Relaxed structures: Pmmn Ag3Sn(001) on P42/mnm MoO2(100)

3 cells of Ag3Sn(001) on 7 of MoO2(100), with [100] along [010]; the film is strained by +4.9% and +3.1% in the plane and −4.8% along its normal. The learned potential PET-MAD placed the film on the substrate, for up to three pairs of terminations. DFT then relaxed up to 6 Å on each side of the interface, with the rest of the substrate held and the rest of the film rigid, and the same atoms of each slab alone.

The strained slab of Pmmn Ag3Sn(001) alone (54 Ag and 18 Sn atoms), relaxed in r2SCAN+rVV10:
72
Lattice="0 4.912 0 -18.9399 0 0 0 0 26.88" pbc="T T F"
Sn -18.556 1.817 6.94
Sn -12.243 1.817 6.94
Sn -5.929 1.817 6.94
Ag -15.399 1.816 7.161
Ag -9.085 1.816 7.161
Ag -2.772 1.816 7.161
Ag -17.078 4.272 7.612
Ag -13.721 4.272 7.612
Ag -10.765 4.272 7.612
Ag -7.407 4.272 7.612
Ag -4.451 4.272 7.612
Ag -1.094 4.272 7.612
Ag -17.042 1.814 9.413
Ag -13.757 1.814 9.414
Ag -10.728 1.814 9.413
Ag -7.443 1.814 9.414
Ag -4.415 1.814 9.413
Ag -1.13 1.814 9.414
Sn -15.399 4.269 9.995
Sn -9.086 4.269 9.995
Sn -2.773 4.269 9.995
Ag -18.556 4.269 10.123
Ag -12.242 4.269 10.123
Ag -5.929 4.269 10.123
Ag -15.399 1.811 11.832
Ag -9.086 1.811 11.832
Ag -2.772 1.811 11.832
Sn -18.555 1.811 11.861
Sn -12.242 1.811 11.861
Sn -5.928 1.811 11.861
Ag -16.984 4.269 12.608
Ag -13.817 4.266 12.607
Ag -10.67 4.269 12.608
Ag -7.503 4.266 12.607
Ag -4.357 4.269 12.608
Ag -1.19 4.266 12.607
Ag -16.973 1.808 14.273
Ag -13.825 1.813 14.273
Ag -10.659 1.808 14.273
Ag -7.512 1.813 14.273
Ag -4.346 1.808 14.273
Ag -1.198 1.813 14.273
Ag -18.557 4.266 15.047
Sn -15.401 4.265 15.019
Ag -12.244 4.266 15.047
Sn -9.087 4.265 15.019
Ag -5.931 4.266 15.047
Sn -2.774 4.265 15.019
Sn -18.557 1.812 16.816
Ag -15.399 1.81 16.778
Sn -12.243 1.812 16.816
Ag -9.086 1.81 16.778
Sn -5.93 1.812 16.816
Ag -2.772 1.81 16.778
Ag -16.916 4.268 17.481
Ag -13.885 4.27 17.481
Ag -10.602 4.268 17.481
Ag -7.572 4.27 17.481
Ag -4.289 4.268 17.481
Ag -1.259 4.27 17.481
Ag -16.921 1.818 19.254
Ag -13.88 1.819 19.255
Ag -10.608 1.818 19.254
Ag -7.567 1.819 19.255
Ag -4.294 1.818 19.254
Ag -1.254 1.819 19.255
Ag -18.557 4.271 19.76
Ag -12.244 4.271 19.76
Ag -5.93 4.271 19.76
Sn -15.404 4.279 20.007
Sn -9.09 4.279 20.007
Sn -2.777 4.279 20.007
